Relaxed crystal structures

SrNiSb (P-6m2), relaxed in r2SCAN+rVV10:
{"group": "P-6m2", "cell": {"a": 4.314, "c": 4.642}, "sites": [["Sr", "1a", 0, 0, 0], ["Ni", "1d", "1/3", "2/3", 0.5], ["Sb", "1f", "2/3", "1/3", 0.5]]}

SrPtSb (I41md), relaxed in r2SCAN+rVV10:
{"group": "I4_1md", "cell": {"a": 4.488, "c": 15.742}, "sites": [["Sr", "4a", 0, 0, 0], ["Pt", "4a", 0, 0, 0.5828], ["Sb", "4a", 0, 0, 0.4172]]}

SrSb (Fm-3m), relaxed in LDA:
{"group": "Fm-3m", "cell": {"a": 6.536}, "sites": [["Sr", "4a", 0, 0, 0], ["Sb", "4b", 0.5, 0.5, 0.5]]}

SrRhSb (P-6m2), relaxed in LDA:
{"group": "P-6m2", "cell": {"a": 4.398, "c": 4.47}, "sites": [["Sr", "1a", 0, 0, 0], ["Rh", "1d", "1/3", "2/3", 0.5], ["Sb", "1f", "2/3", "1/3", 0.5]]}

SrRh2Sb2 (I4/mmm), relaxed in r2SCAN+rVV10:
{"group": "I4/mmm", "cell": {"a": 4.466, "c": 11.281}, "sites": [["Sr", "2a", 0, 0, 0], ["Rh", "4d", 0, 0.5, 0.25], ["Sb", "4e", 0, 0, 0.3674]]}

SrPdSb (P63/mmc), relaxed in r2SCAN+rVV10:
{"group": "P6_3/mmc", "cell": {"a": 4.516, "c": 9.157}, "sites": [["Sr", "2a", 0, 0, 0], ["Pd", "2c", "1/3", "2/3", 0.25], ["Sb", "2d", "1/3", "2/3", 0.75]]}

Sr2PdZnSb2 (P-6m2), relaxed in r2SCAN+rVV10:
{"group": "P-6m2", "cell": {"a": 4.581, "c": 8.993}, "sites": [["Sr", "2g", 0, 0, 0.2275], ["Pd", "1c", "1/3", "2/3", 0], ["Sb", "1e", "2/3", "1/3", 0], ["Zn", "1f", "2/3", "1/3", 0.5], ["Sb", "1d", "1/3", "2/3", 0.5]]}
